Computed properties of Hf3NiP (Cmcm)

This crystal was modelled from Hf3NiN (Cmcm; itself a constructed crystal) by replacing N by P.

How was it computed?
r2SCAN: meta-GGA DFT, gave the structure
HSE06: hybrid DFT, relaxed for itself
PBEsol: plane-wave DFT, relaxed for itself

Computing times, on virtual CPUs of a shared AMD EPYC server
Method | k-points | One run
r2SCAN | 11×11×4 | 1.8 min on 2 CPUs
PBEsol | 11×11×4 | 2 min on 1 CPU
r2SCAN (second run) | 11×11×4 | 62 s on 2 CPUs
HSE06 | 10×10×4 | 64 s on 16 CPUs
PBEsol+DMFT (w2dynamics) | 10×10×4 | not given
One run is the wall time to compute the 10-atom cell from scratch, at fixed geometry with those k-points, plus any analysis of its bands, orbitals and charges, which differs between methods. DMFT's k-points and times are for primitive cells, which can have fewer atoms, and one run covers its bands and all the iterations of its loop.

The properties listed below are for a state with no moment on Ni. The formation energy's elemental references include orthorhombic P. HSE06 tends to make a metal's bands too wide and its moments too large, so a GGA is often nearer to measurement. The density of states is a broadened average over interpolated bands, and can be 20% or more from the value at the Fermi level itself.

Where are the atoms?
data_Hf3NiP
_symmetry_space_group_name_H-M 'Cmcm'
_symmetry_Int_Tables_number 63
_cell_length_a 3.499
_cell_length_b 11.339
_cell_length_c 9.324
_cell_angle_alpha 90
_cell_angle_beta 90
_cell_angle_gamma 90
loop_
_atom_site_label
_atom_site_fract_x
_atom_site_fract_y
_atom_site_fract_z
P1 0 0 0
Ni1 0 0.2495 0.25
Hf1 0 0.0806 0.75
Hf2 0 0.6487 0.0773

What is known of its stability?
At 0 K, PBEsol finds no imaginary vibration at the zone centre.

What does the calculation predict?
Property | Method and value
Formation energy (eV/atom) | r2SCAN gives −0.728, HSE06 gives −0.734, PBEsol gives −0.704
Volume per atom (Å³) | r2SCAN gives 18.50, HSE06 gives 18.57, PBEsol gives 18.08
Bulk modulus (GPa) | r2SCAN gives 141, PBEsol gives 143
Density of states at E_F (states/eV per atom) | r2SCAN gives 0.43, HSE06 gives 0.30, PBEsol gives 0.50
Shear modulus (GPa) | r2SCAN gives 65, PBEsol gives 61
Debye temperature from elasticity (K) | r2SCAN gives 302, PBEsol gives 292

It has no band gap in r2SCAN. It has none in HSE06 either. Dynamical mean-field theory (PBEsol+DMFT in w2dynamics; U = 8.9 eV and J = 0.93 eV on Ni d; a static U of 2 eV on P p) describes the paramagnet at 600 K. Such results depend on U and J, and some true Mott insulators stay metals. The paramagnet is a Fermi liquid. It has a mass enhancement of 1.1 and no large unscreened d moment.